Relaxed surfaces of MgIn2S4 (R-3m)

Miller indices refer to the conventional cell with roughly a = 3.9 Å, c = 37.7 Å. A slab's termination, or an adsorbate's site, needn't be the most stable one. Unless it was free, the lattice is the bulk crystal's, which may come from another functional.

A (0001) slab (2 In, 1 Mg and 4 S atoms), relaxed in r2SCAN+rVV10:
7
Lattice="3.8955 0 0 -1.9477 3.3736 0 0 0 23.9227" pbc="T T F"
S 0 0 7.164
In 1.948 1.125 8.29
S 1.948 1.125 10.668
Mg 0 0 11.961
S 0 2.249 13.255
In 0 2.249 15.632
S 0 0 16.759
